Relaxed structures: Pm-3m FeCo(110) on I4/m Ti5Se4(100)

6 cells of FeCo(110) on 2 of Ti5Se4(100), with [1-12] along [001]; the film is strained by +0.6% and −1.4% in the plane and +0.4% along its normal. The learned potential PET-MAD placed the film on the substrate, for up to three pairs of terminations. DFT then relaxed up to 6 Å on each side of the interface, with the rest of the substrate held and the rest of the film rigid, and the same atoms of each slab alone.

The strained slab of Pm-3m FeCo(110) alone (36 Co and 36 Fe atoms), relaxed in r2SCAN+rVV10:
72
Lattice="6.9694 0 0 0 9.658 0 0 0 24" pbc="T T F"
Fe 0.011 0.44 7.002
Fe 2.335 2.05 7.002
Fe 4.658 3.659 7.002
Fe 0.011 5.269 7.002
Fe 2.335 6.879 7.002
Fe 4.658 8.488 7.002
Co 4.658 1.245 7.085
Co 0.011 2.855 7.085
Co 2.334 4.464 7.085
Co 4.658 6.074 7.085
Co 0.011 7.684 7.085
Co 2.334 9.293 7.085
Fe 3.496 0.44 8.989
Co 1.173 1.245 9.011
Fe 5.819 2.049 8.989
Co 3.496 2.854 9.011
Fe 1.173 3.659 8.989
Co 5.819 4.464 9.011
Fe 3.496 5.269 8.989
Co 1.173 6.074 9.011
Fe 5.819 6.878 8.989
Co 3.496 7.683 9.011
Fe 1.173 8.488 8.989
Co 5.819 9.293 9.011
Fe 0.012 0.439 11.005
Co 4.658 1.244 11.013
Fe 2.335 2.049 11.005
Co 0.012 2.854 11.013
Fe 4.658 3.659 11.005
Co 2.335 4.463 11.013
Fe 0.012 5.268 11.005
Co 4.658 6.073 11.013
Fe 2.335 6.878 11.005
Co 0.012 7.683 11.013
Fe 4.658 8.488 11.005
Co 2.335 9.293 11.013
Fe 3.497 0.439 13.004
Co 1.174 1.244 13.004
Fe 5.82 2.049 13.004
Co 3.497 2.853 13.004
Fe 1.174 3.658 13.004
Co 5.82 4.463 13.004
Fe 3.497 5.268 13.004
Co 1.174 6.073 13.004
Fe 5.82 6.878 13.004
Co 3.497 7.683 13.004
Fe 1.174 8.487 13.004
Co 5.82 9.292 13.004
Fe 0.012 0.439 15.013
Co 4.658 1.244 15.013
Fe 2.335 2.049 15.013
Co 0.012 2.853 15.013
Fe 4.658 3.658 15.013
Co 2.335 4.463 15.013
Fe 0.012 5.268 15.013
Co 4.658 6.073 15.013
Fe 2.335 6.878 15.013
Co 0.012 7.683 15.013
Fe 4.658 8.487 15.013
Co 2.335 9.292 15.013
Fe 3.497 0.439 17.021
Co 1.174 1.244 17.021
Fe 5.82 2.049 17.021
Co 3.497 2.853 17.021
Fe 1.174 3.658 17.021
Co 5.82 4.463 17.021
Fe 3.497 5.268 17.021
Co 1.174 6.073 17.021
Fe 5.82 6.878 17.021
Co 3.497 7.683 17.021
Fe 1.174 8.487 17.021
Co 5.82 9.292 17.021
